Relaxed structures from a DFT study of GaN (P63mc); wurtzite structure, in tension along [2-1-10]

They can include metastable forms, forms that only their symmetry keeps from distorting, and reference structures, such as a clean host or a free molecule. Many lattices were held, and may come from another functional.

The crystal (GaN), relaxed in r2SCAN with its tensile strain held at 1% and its other strains free:
{"group": "Cmc2_1", "cell": {"a": 3.219, "b": 5.503, "c": 5.183}, "sites": [["Ga", "4a", 0, 0.3328, 0.5002], ["N", "4a", 0, 0.3322, 0.1228]]}

The crystal (GaN), relaxed in r2SCAN with its tensile strain held at 2.5% and its other strains free:
{"group": "Cmc2_1", "cell": {"a": 3.267, "b": 5.476, "c": 5.17}, "sites": [["Ga", "4a", 0, 0.1676, 0.0008], ["N", "4a", 0, 0.1699, 0.6222]]}

The crystal (GaN), relaxed in r2SCAN with its tensile strain held at 5% and its other strains free:
{"group": "Cmc2_1", "cell": {"a": 3.347, "b": 5.429, "c": 5.148}, "sites": [["Ga", "4a", 0, 0.3318, 0.9982], ["N", "4a", 0, 0.3267, 0.3788]]}

The crystal (GaN), relaxed in r2SCAN with its tensile strain held at 7.5% and its other strains free:
{"group": "Cmc2_1", "cell": {"a": 3.426, "b": 5.384, "c": 5.123}, "sites": [["Ga", "4a", 0, 0.3317, 0.5027], ["N", "4a", 0, 0.323, 0.1203]]}

The crystal (GaN), relaxed in r2SCAN with its tensile strain held at 10% and its other strains free:
{"group": "Cmc2_1", "cell": {"a": 3.506, "b": 5.335, "c": 5.102}, "sites": [["Ga", "4a", 0, 0.3321, 0.5033], ["N", "4a", 0, 0.319, 0.1197]]}

The crystal (GaN), relaxed in r2SCAN with its tensile strain held at 12.5% and its other strains free:
{"group": "Cmc2_1", "cell": {"a": 3.586, "b": 5.284, "c": 5.08}, "sites": [["Ga", "4a", 0, 0.1689, 0.0037], ["N", "4a", 0, 0.184, 0.6193]]}

The crystal (GaN), relaxed in r2SCAN with its tensile strain held at 15% and its other strains free:
{"group": "Cmc2_1", "cell": {"a": 3.665, "b": 5.23, "c": 5.057}, "sites": [["Ga", "4a", 0, 0.3304, 0.9957], ["N", "4a", 0, 0.3128, 0.3813]]}

The crystal (GaN), relaxed in r2SCAN with its tensile strain held at 17.5% and its other strains free:
{"group": "Cmc2_1", "cell": {"a": 3.745, "b": 5.176, "c": 5.032}, "sites": [["Ga", "4a", 0, 0.3311, 0.5048], ["N", "4a", 0, 0.3084, 0.1182]]}

The crystal (GaN), relaxed in r2SCAN with its tensile strain held at 20% and its other strains free:
{"group": "Cmc2_1", "cell": {"a": 3.825, "b": 5.125, "c": 5.004}, "sites": [["Ga", "4a", 0, 0.1686, 0.0054], ["N", "4a", 0, 0.1957, 0.6176]]}

The crystal (GaN), relaxed in r2SCAN with its tensile strain held at 22.5% and its other strains free:
{"group": "Cmc2_1", "cell": {"a": 3.905, "b": 5.063, "c": 4.977}, "sites": [["Ga", "4a", 0, 0.3303, 0.9942], ["N", "4a", 0, 0.3011, 0.3828]]}

The crystal (GaN), relaxed in r2SCAN with its tensile strain held at 28.75% and its other strains free:
{"group": "Cmc2_1", "cell": {"a": 4.104, "b": 4.765, "c": 4.904}, "sites": [["Ga", "4a", 0, 0.3215, 0.5077], ["N", "4a", 0, 0.2853, 0.1153]]}

The crystal (GaN), relaxed in r2SCAN with its tensile strain held at 28.12% and its other strains free:
{"group": "Cmc2_1", "cell": {"a": 4.084, "b": 4.868, "c": 4.923}, "sites": [["Ga", "4a", 0, 0.3264, 0.5068], ["N", "4a", 0, 0.2905, 0.1162]]}

The crystal (GaN), relaxed in r2SCAN with its tensile strain held at 26.37% and its other strains free:
{"group": "Cmc2_1", "cell": {"a": 4.028, "b": 4.92, "c": 4.934}, "sites": [["Ga", "4a", 0, 0.1729, 0.0068], ["N", "4a", 0, 0.2069, 0.6162]]}

The crystal (GaN), relaxed in r2SCAN with its tensile strain held at 27.5% and its other strains free:
{"group": "Cmc2_1", "cell": {"a": 4.064, "b": 4.861, "c": 4.923}, "sites": [["Ga", "4a", 0, 0.3253, 0.5071], ["N", "4a", 0, 0.29, 0.1159]]}

The crystal (GaN), relaxed in r2SCAN with its tensile strain held at 25% and its other strains free:
{"group": "Cmc2_1", "cell": {"a": 3.984, "b": 4.977, "c": 4.955}, "sites": [["Ga", "4a", 0, 0.3288, 0.5062], ["N", "4a", 0, 0.2962, 0.1168]]}

The crystal (GaN), relaxed in PBEsol with its tensile strain held at 1% and its other strains free:
{"group": "Cmc2_1", "cell": {"a": 3.218, "b": 5.499, "c": 5.182}, "sites": [["Ga", "4a", 0, 0.333, 0.5002], ["N", "4a", 0, 0.3319, 0.1228]]}

The crystal (GaN), relaxed in PBEsol with its tensile strain held at 2.5% and its other strains free:
{"group": "Cmc2_1", "cell": {"a": 3.265, "b": 5.472, "c": 5.169}, "sites": [["Ga", "4a", 0, 0.3325, 0.9991], ["N", "4a", 0, 0.3299, 0.3779]]}

The crystal (GaN), relaxed in PBEsol with its tensile strain held at 5% and its other strains free:
{"group": "Cmc2_1", "cell": {"a": 3.345, "b": 5.422, "c": 5.147}, "sites": [["Ga", "4a", 0, 0.3319, 0.9983], ["N", "4a", 0, 0.3264, 0.3787]]}

The crystal (GaN), relaxed in PBEsol with its tensile strain held at 7.5% and its other strains free:
{"group": "Cmc2_1", "cell": {"a": 3.425, "b": 5.377, "c": 5.124}, "sites": [["Ga", "4a", 0, 0.3313, 0.9974], ["N", "4a", 0, 0.323, 0.3796]]}

The crystal (GaN), relaxed in PBEsol with its tensile strain held at 10% and its other strains free:
{"group": "Cmc2_1", "cell": {"a": 3.504, "b": 5.328, "c": 5.1}, "sites": [["Ga", "4a", 0, 0.3313, 0.9967], ["N", "4a", 0, 0.3191, 0.3803]]}

The crystal (GaN), relaxed in PBEsol with its tensile strain held at 12.5% and its other strains free:
{"group": "Cmc2_1", "cell": {"a": 3.584, "b": 5.277, "c": 5.076}, "sites": [["Ga", "4a", 0, 0.3315, 0.996], ["N", "4a", 0, 0.3151, 0.381]]}

The crystal (GaN), relaxed in PBEsol with its tensile strain held at 15% and its other strains free:
{"group": "Cmc2_1", "cell": {"a": 3.664, "b": 5.224, "c": 5.051}, "sites": [["Ga", "4a", 0, 0.3312, 0.9955], ["N", "4a", 0, 0.3114, 0.3815]]}

The crystal (GaN), relaxed in PBEsol with its tensile strain held at 17.5% and its other strains free:
{"group": "Cmc2_1", "cell": {"a": 3.743, "b": 5.17, "c": 5.028}, "sites": [["Ga", "4a", 0, 0.3309, 0.9949], ["N", "4a", 0, 0.3076, 0.3821]]}

The crystal (GaN), relaxed in PBEsol with its tensile strain held at 20% and its other strains free:
{"group": "Cmc2_1", "cell": {"a": 3.823, "b": 5.107, "c": 4.999}, "sites": [["Ga", "4a", 0, 0.3303, 0.9944], ["N", "4a", 0, 0.3038, 0.3826]]}

The crystal (GaN), relaxed in PBEsol with its tensile strain held at 22.5% and its other strains free:
{"group": "Cmc2_1", "cell": {"a": 3.902, "b": 5.042, "c": 4.974}, "sites": [["Ga", "4a", 0, 0.3298, 0.9938], ["N", "4a", 0, 0.2992, 0.3832]]}

The crystal (GaN), relaxed in PBEsol with its tensile strain held at 27.5% and its other strains free:
{"group": "Cmc2_1", "cell": {"a": 4.062, "b": 4.778, "c": 4.91}, "sites": [["Ga", "4a", 0, 0.3208, 0.508], ["N", "4a", 0, 0.286, 0.115]]}

The crystal (GaN), relaxed in PBEsol with its tensile strain held at 25% and its other strains free:
{"group": "Cmc2_1", "cell": {"a": 3.982, "b": 4.946, "c": 4.94}, "sites": [["Ga", "4a", 0, 0.3272, 0.9929], ["N", "4a", 0, 0.2939, 0.3841]]}

The crystal (GaN), relaxed in PBEsol with its tensile strain held at 26.88% and its other strains free:
{"group": "Cmc2_1", "cell": {"a": 4.042, "b": 4.836, "c": 4.917}, "sites": [["Ga", "4a", 0, 0.3234, 0.5077], ["N", "4a", 0, 0.2884, 0.1153]]}

The crystal (GaN), relaxed in PBEsol with its tensile strain held at 26.25% and its other strains free:
{"group": "Cmc2_1", "cell": {"a": 4.022, "b": 4.876, "c": 4.927}, "sites": [["Ga", "4a", 0, 0.325, 0.5075], ["N", "4a", 0, 0.2904, 0.1155]]}

The crystal (GaN), relaxed in PBEsol with its tensile strain held at 25.73% and its other strains free:
{"group": "Cmc2_1", "cell": {"a": 4.005, "b": 4.911, "c": 4.933}, "sites": [["Ga", "4a", 0, 0.3262, 0.5072], ["N", "4a", 0, 0.2923, 0.1158]]}

The crystal (GaN), relaxed in RPBE with its tensile strain held at 1% and its other strains free:
{"group": "Cmc2_1", "cell": {"a": 3.278, "b": 5.604, "c": 5.278}, "sites": [["Ga", "4a", 0, 0.1669, 0.0003], ["N", "4a", 0, 0.168, 0.6227]]}

The crystal (GaN), relaxed in RPBE with its tensile strain held at 2.5% and its other strains free:
{"group": "Cmc2_1", "cell": {"a": 3.326, "b": 5.578, "c": 5.265}, "sites": [["Ga", "4a", 0, 0.1673, 0.4992], ["N", "4a", 0, 0.1699, 0.8778]]}

The crystal (GaN), relaxed in RPBE with its tensile strain held at 5% and its other strains free:
{"group": "Cmc2_1", "cell": {"a": 3.407, "b": 5.536, "c": 5.245}, "sites": [["Ga", "4a", 0, 0.1675, 0.0016], ["N", "4a", 0, 0.173, 0.6214]]}

The crystal (GaN), relaxed in RPBE with its tensile strain held at 7.5% and its other strains free:
{"group": "Cmc2_1", "cell": {"a": 3.489, "b": 5.493, "c": 5.223}, "sites": [["Ga", "4a", 0, 0.1675, 0.0022], ["N", "4a", 0, 0.1764, 0.6208]]}

The crystal (GaN), relaxed in RPBE with its tensile strain held at 10% and its other strains free:
{"group": "Cmc2_1", "cell": {"a": 3.57, "b": 5.449, "c": 5.202}, "sites": [["Ga", "4a", 0, 0.1675, 0.0028], ["N", "4a", 0, 0.1796, 0.6202]]}

The crystal (GaN), relaxed in RPBE with its tensile strain held at 12.5% and its other strains free:
{"group": "Cmc2_1", "cell": {"a": 3.651, "b": 5.404, "c": 5.182}, "sites": [["Ga", "4a", 0, 0.1673, 0.0032], ["N", "4a", 0, 0.1828, 0.6198]]}

The crystal (GaN), relaxed in RPBE with its tensile strain held at 15% and its other strains free:
{"group": "Cmc2_1", "cell": {"a": 3.732, "b": 5.36, "c": 5.162}, "sites": [["Ga", "4a", 0, 0.167, 0.4965], ["N", "4a", 0, 0.186, 0.8805]]}

The crystal (GaN), relaxed in RPBE with its tensile strain held at 17.5% and its other strains free:
{"group": "Cmc2_1", "cell": {"a": 3.813, "b": 5.314, "c": 5.142}, "sites": [["Ga", "4a", 0, 0.1665, 0.0037], ["N", "4a", 0, 0.1893, 0.6193]]}

The crystal (GaN), relaxed in RPBE with its tensile strain held at 20% and its other strains free:
{"group": "Cmc2_1", "cell": {"a": 3.894, "b": 5.267, "c": 5.124}, "sites": [["Ga", "4a", 0, 0.1662, 0.0038], ["N", "4a", 0, 0.1924, 0.6192]]}

The crystal (GaN), relaxed in RPBE with its tensile strain held at 22.5% and its other strains free:
{"group": "Cmc2_1", "cell": {"a": 3.975, "b": 5.214, "c": 5.105}, "sites": [["Ga", "4a", 0, 0.1659, 0.0038], ["N", "4a", 0, 0.1956, 0.6192]]}

The crystal (GaN), relaxed in RPBE with its tensile strain held at 25% and its other strains free:
{"group": "Cmc2_1", "cell": {"a": 4.057, "b": 5.16, "c": 5.089}, "sites": [["Ga", "4a", 0, 0.1659, 0.0039], ["N", "4a", 0, 0.1991, 0.6191]]}

The crystal (GaN), relaxed in RPBE with its tensile strain held at 30% and its other strains free:
{"group": "Cmc2_1", "cell": {"a": 4.219, "b": 5.02, "c": 5.059}, "sites": [["Ga", "4a", 0, 0.1671, 0.0038], ["N", "4a", 0, 0.2065, 0.6192]]}

The crystal (GaN), relaxed in RPBE with its tensile strain held at 27.5% and its other strains free:
{"group": "Cmc2_1", "cell": {"a": 4.138, "b": 5.09, "c": 5.072}, "sites": [["Ga", "4a", 0, 0.1665, 0.4962], ["N", "4a", 0, 0.2029, 0.8808]]}
